Relaxed structures: Fm-3m TiN(100) on P63/mmc Zr(10-11)

13 cells of TiN(100) on 6 of Zr(10-11), with [01-3] along [1-210]; the film is strained by +1.1% and −3.5% in the plane and +0.7% along its normal. The learned potential PET-MAD placed the film on the substrate, for up to three pairs of terminations. DFT then relaxed up to 6 Å on each side of the interface, with the rest of the substrate held and the rest of the film rigid, and the same atoms of each slab alone.

The interface (78 N, 78 Ti and 60 Zr atoms), relaxed in r2SCAN+rVV10:
216
Lattice="-6.4726 0 0 1.6182 -17.5637 0 0 0 36" pbc="T T F"
Zr -4.861 -16.283 6.505
Zr -1.624 -16.283 6.505
Zr -3.243 -10.428 6.505
Zr -0.006 -10.428 6.505
Zr -4.861 -4.574 6.505
Zr -1.624 -4.574 6.505
Zr -4.865 -13.052 6.893
Zr -1.628 -13.052 6.893
Zr -3.246 -7.198 6.893
Zr -0.01 -7.198 6.893
Zr -4.865 -1.343 6.893
Zr -1.628 -1.343 6.893
Zr -3.228 -15.04 8.776
Zr 0.008 -15.04 8.776
Zr -4.847 -9.186 8.776
Zr -1.61 -9.186 8.776
Zr -3.228 -3.331 8.776
Zr 0.008 -3.331 8.776
Zr -3.238 -11.875 9.267
Zr -0.002 -11.875 9.267
Zr -4.856 -6.021 9.267
Zr -1.62 -6.021 9.267
Zr -3.238 -0.166 9.267
Zr -0.002 -0.166 9.267
Zr -4.854 -13.712 11.299
Zr -1.618 -13.712 11.299
Zr -3.236 -7.857 11.299
Zr 0 -7.857 11.299
Zr -4.854 -2.002 11.299
Zr -1.618 -2.002 11.299
Zr -3.236 -16.415 11.709
Zr 0 -16.415 11.709
Zr -4.854 -10.561 11.709
Zr -1.618 -10.561 11.709
Zr -3.236 -4.706 11.709
Zr 0 -4.706 11.709
Zr -3.379 -12.544 13.772
Zr -4.51 -6.393 13.846
Zr -0.246 -0.835 13.783
Zr -3.439 -0.459 13.798
Zr 0.034 -12.056 13.852
Zr -1.484 -6.575 13.91
Zr -4.843 -15.333 14.081
Zr -1.376 -14.846 14.085
Zr -2.82 -9.573 14.092
Zr -1.809 -3.421 14.057
Zr -4.868 -3.333 14.128
Zr 0.586 -8.934 14.152
Zr -0.342 -16.546 16.475
Zr 0.776 -13.662 16.47
Zr -1.838 -12.244 16.546
Zr -4.502 -10.828 16.477
Zr -3.322 -7.943 16.459
Zr 0.376 -6.483 16.503
Zr -3.176 -1.855 16.491
Zr -2.982 -14.992 16.608
Zr -0.701 -9.475 16.604
Zr -2.755 -5.037 16.596
Zr -5.672 -0.192 16.594
Zr -0.248 -3.074 16.651
N -0.412 -16.363 18.756
N -3.043 -14.979 18.808
N 0.798 -13.624 18.762
N -1.836 -12.247 18.779
N -4.474 -10.876 18.753
N -0.635 -9.515 18.795
N -3.259 -8.158 18.763
N 0.585 -6.798 18.766
N -2.036 -5.459 18.812
N -4.56 -4.163 18.817
N -0.655 -2.832 18.846
N -3.261 -1.509 18.787
N -5.869 -0.134 18.806
Ti -2.318 -17.052 18.907
Ti -4.976 -15.646 18.884
Ti -1.122 -14.313 18.878
Ti -3.758 -12.915 18.878
Ti 0.094 -11.602 18.878
Ti -2.562 -10.183 18.879
Ti -5.188 -8.826 18.885
Ti -1.349 -7.443 18.907
Ti -1.322 -0.827 18.907
Ti -3.97 -6.163 18.974
Ti -0.063 -4.828 18.995
Ti -2.617 -3.468 19.011
Ti -5.182 -2.173 18.976
Ti -0.436 -16.315 20.933
N -4.983 -15.637 20.939
Ti -3.057 -14.965 20.926
N -1.136 -14.284 20.94
Ti 0.79 -13.612 20.932
N -3.758 -12.932 20.936
Ti -1.836 -12.25 20.918
N 0.089 -11.58 20.934
Ti -4.463 -10.9 20.917
N -2.534 -10.227 20.938
Ti -0.611 -9.552 20.927
N -5.157 -8.878 20.943
Ti -5.91 -0.095 20.949
N -2.364 -16.987 20.959
Ti -3.225 -8.207 20.953
N -1.303 -7.531 20.958
Ti 0.621 -6.862 20.961
N -3.909 -6.181 20.997
Ti -1.981 -5.504 20.987
N -0.038 -4.828 21.007
Ti -4.572 -4.16 21.029
N -2.631 -3.475 21.019
Ti -0.685 -2.792 20.985
N -5.232 -2.123 20.996
Ti -3.296 -1.443 20.971
N -1.365 -0.774 20.965
Ti -2.381 -16.973 23.071
N -0.451 -16.305 23.084
Ti -4.999 -15.627 23.066
N -3.07 -14.954 23.084
Ti -1.141 -14.281 23.066
N 0.786 -13.606 23.08
Ti -3.761 -12.93 23.061
N -1.832 -12.258 23.079
Ti 0.095 -11.584 23.058
N -4.45 -10.908 23.079
Ti -2.523 -10.237 23.064
N -0.595 -9.56 23.082
Ti -5.137 -8.891 23.067
N -3.212 -8.21 23.092
Ti -1.283 -7.537 23.072
N -5.825 -6.86 23.099
Ti -3.896 -6.184 23.078
N -1.962 -5.506 23.111
Ti -0.031 -4.828 23.082
N -4.569 -4.151 23.125
Ti -2.638 -3.473 23.087
N -0.705 -2.795 23.113
Ti -5.243 -2.121 23.079
N -3.314 -1.44 23.103
Ti -1.386 -0.763 23.078
N -5.927 -0.09 23.093
N -2.39 -16.987 25.191
Ti -0.461 -16.309 25.223
N -5.004 -15.636 25.191
Ti -3.075 -14.958 25.223
N -1.145 -14.285 25.191
Ti 0.783 -13.607 25.223
N -3.759 -12.934 25.191
Ti -1.831 -12.256 25.223
N 0.1 -11.583 25.191
Ti -4.445 -10.905 25.223
N -2.514 -10.232 25.191
Ti -0.586 -9.554 25.223
N -5.128 -8.881 25.191
Ti -3.2 -8.203 25.223
N -1.27 -7.53 25.191
Ti -5.814 -6.852 25.223
N -3.884 -6.179 25.191
Ti -1.955 -5.501 25.223
N -0.025 -4.828 25.191
Ti -4.569 -4.15 25.223
N -2.639 -3.477 25.191
Ti -0.71 -2.799 25.223
N -5.253 -2.126 25.191
Ti -3.324 -1.448 25.223
N -1.394 -0.774 25.191
Ti -5.938 -0.097 25.223
Ti -2.393 -16.987 27.309
N -0.462 -16.312 27.331
Ti -5.007 -15.636 27.309
N -3.076 -14.961 27.331
Ti -1.148 -14.285 27.309
N 0.783 -13.61 27.331
Ti -3.762 -12.934 27.309
N -1.831 -12.259 27.331
Ti 0.097 -11.583 27.309
N -4.445 -10.908 27.331
Ti -2.517 -10.232 27.309
N -0.586 -9.557 27.331
Ti -5.131 -8.881 27.309
N -3.2 -8.206 27.331
Ti -1.272 -7.53 27.309
N -5.814 -6.855 27.331
Ti -3.886 -6.179 27.309
N -1.956 -5.504 27.331
Ti -0.028 -4.828 27.309
N -4.569 -4.153 27.331
Ti -2.642 -3.477 27.309
N -0.711 -2.802 27.331
Ti -5.256 -2.126 27.309
N -3.325 -1.451 27.331
Ti -1.397 -0.775 27.309
N -5.939 -0.1 27.331
Ti -0.462 -16.312 29.325
Ti -3.076 -14.961 29.325
Ti 0.783 -13.61 29.325
Ti -1.831 -12.259 29.325
Ti -4.445 -10.908 29.325
Ti -0.587 -9.557 29.325
Ti -3.2 -8.206 29.325
Ti -5.814 -6.855 29.325
Ti -1.956 -5.504 29.325
Ti -4.57 -4.153 29.325
Ti -0.711 -2.802 29.325
Ti -3.325 -1.451 29.325
Ti -5.939 -0.1 29.325
N -2.392 -16.986 29.524
N -5.006 -15.635 29.524
N -1.147 -14.284 29.524
N -3.761 -12.932 29.524
N 0.098 -11.581 29.524
N -2.516 -10.23 29.524
N -5.13 -8.879 29.524
N -1.271 -7.528 29.524
N -3.885 -6.177 29.524
N -0.027 -4.826 29.524
N -2.641 -3.475 29.524
N -5.255 -2.124 29.524
N -1.396 -0.773 29.524

The strained slab of Fm-3m TiN(100) alone (78 N and 78 Ti atoms), relaxed in r2SCAN+rVV10:
156
Lattice="-6.4726 0 0 1.6182 -17.5637 0 0 0 24" pbc="T T F"
N -0.452 -16.294 6.642
N -3.066 -14.943 6.642
N 0.792 -13.592 6.642
N -1.821 -12.241 6.642
N -4.435 -10.89 6.642
N -0.577 -9.539 6.641
N -3.191 -8.188 6.642
N -5.805 -6.837 6.642
N -1.946 -5.486 6.642
N -4.56 -4.135 6.641
N -0.701 -2.784 6.641
N -3.315 -1.433 6.642
N -5.929 -0.082 6.642
Ti -2.381 -16.97 6.827
Ti -4.995 -15.619 6.827
Ti -1.137 -14.268 6.827
Ti -3.751 -12.917 6.827
Ti 0.108 -11.566 6.827
Ti -2.506 -10.214 6.827
Ti -5.12 -8.864 6.827
Ti -1.261 -7.512 6.827
Ti -3.875 -6.161 6.827
Ti -0.016 -4.81 6.827
Ti -2.63 -3.459 6.827
Ti -5.244 -2.108 6.827
Ti -1.386 -0.757 6.827
N -2.381 -16.97 8.805
N -4.995 -15.619 8.805
N -1.137 -14.267 8.805
N -3.75 -12.916 8.805
N 0.108 -11.566 8.805
N -2.506 -10.215 8.805
N -5.12 -8.863 8.805
N -1.261 -7.512 8.805
N -3.875 -6.162 8.805
N -0.016 -4.81 8.805
N -2.63 -3.459 8.805
N -5.244 -2.108 8.805
N -1.386 -0.757 8.805
Ti -0.452 -16.294 8.851
Ti -3.066 -14.943 8.851
Ti 0.793 -13.593 8.851
Ti -1.821 -12.241 8.85
Ti -4.435 -10.889 8.851
Ti -0.577 -9.539 8.851
Ti -3.19 -8.188 8.851
Ti -5.804 -6.837 8.851
Ti -1.946 -5.486 8.851
Ti -4.56 -4.135 8.851
Ti -0.701 -2.783 8.851
Ti -3.315 -1.433 8.851
Ti -5.929 -0.082 8.851
Ti -2.381 -16.97 10.902
Ti -4.995 -15.618 10.902
Ti -1.136 -14.268 10.902
Ti -3.75 -12.917 10.902
Ti 0.108 -11.565 10.902
Ti -2.505 -10.215 10.902
Ti -5.119 -8.864 10.902
Ti -1.261 -7.513 10.902
Ti -3.875 -6.161 10.902
Ti -0.016 -4.811 10.902
Ti -2.63 -3.459 10.902
Ti -5.244 -2.109 10.902
Ti -1.385 -0.758 10.902
N -0.452 -16.295 10.97
N -3.066 -14.944 10.97
N 0.793 -13.592 10.97
N -1.821 -12.241 10.97
N -4.435 -10.89 10.97
N -0.576 -9.539 10.97
N -3.19 -8.188 10.97
N -5.804 -6.837 10.97
N -1.945 -5.486 10.97
N -4.559 -4.135 10.97
N -0.7 -2.784 10.97
N -3.314 -1.433 10.97
N -5.928 -0.082 10.97
N -2.38 -16.971 13.049
N -4.994 -15.62 13.049
N -1.136 -14.269 13.049
N -3.75 -12.918 13.049
N 0.109 -11.566 13.049
N -2.505 -10.215 13.049
N -5.119 -8.864 13.049
N -1.26 -7.513 13.049
N -3.874 -6.162 13.049
N -0.015 -4.811 13.049
N -2.629 -3.46 13.049
N -5.243 -2.109 13.049
N -1.385 -0.758 13.049
Ti -0.452 -16.293 13.081
Ti -3.066 -14.942 13.081
Ti 0.793 -13.591 13.081
Ti -1.821 -12.24 13.081
Ti -4.435 -10.889 13.081
Ti -0.576 -9.538 13.081
Ti -3.19 -8.187 13.081
Ti -5.804 -6.836 13.081
Ti -1.946 -5.484 13.081
Ti -4.56 -4.133 13.081
Ti -0.701 -2.782 13.081
Ti -3.315 -1.431 13.081
Ti -5.929 -0.08 13.081
Ti -2.383 -16.971 15.167
N -0.452 -16.296 15.189
Ti -4.997 -15.62 15.167
N -3.066 -14.945 15.189
Ti -1.138 -14.269 15.167
N 0.792 -13.594 15.189
Ti -3.752 -12.918 15.167
N -1.822 -12.243 15.189
Ti 0.106 -11.567 15.167
N -4.436 -10.892 15.189
Ti -2.508 -10.216 15.167
N -0.577 -9.541 15.189
Ti -5.122 -8.865 15.167
N -3.191 -8.19 15.189
Ti -1.263 -7.513 15.167
N -5.805 -6.839 15.189
Ti -3.877 -6.162 15.167
N -1.946 -5.488 15.189
Ti -0.018 -4.811 15.167
N -4.56 -4.136 15.189
Ti -2.632 -3.46 15.167
N -0.701 -2.785 15.189
Ti -5.246 -2.109 15.167
N -3.315 -1.434 15.189
Ti -1.387 -0.758 15.167
N -5.929 -0.083 15.189
Ti -0.453 -16.296 17.183
Ti -3.067 -14.945 17.183
Ti 0.792 -13.594 17.183
Ti -1.822 -12.243 17.183
Ti -4.436 -10.892 17.183
Ti -0.577 -9.541 17.183
Ti -3.191 -8.19 17.183
Ti -5.805 -6.839 17.183
Ti -1.946 -5.487 17.183
Ti -4.56 -4.136 17.183
Ti -0.702 -2.785 17.183
Ti -3.315 -1.434 17.183
Ti -5.929 -0.083 17.183
N -2.382 -16.969 17.382
N -4.996 -15.618 17.382
N -1.137 -14.267 17.382
N -3.751 -12.916 17.382
N 0.107 -11.565 17.382
N -2.507 -10.214 17.382
N -5.12 -8.863 17.382
N -1.262 -7.512 17.382
N -3.876 -6.161 17.382
N -0.017 -4.81 17.382
N -2.631 -3.459 17.382
N -5.245 -2.107 17.382
N -1.386 -0.756 17.382
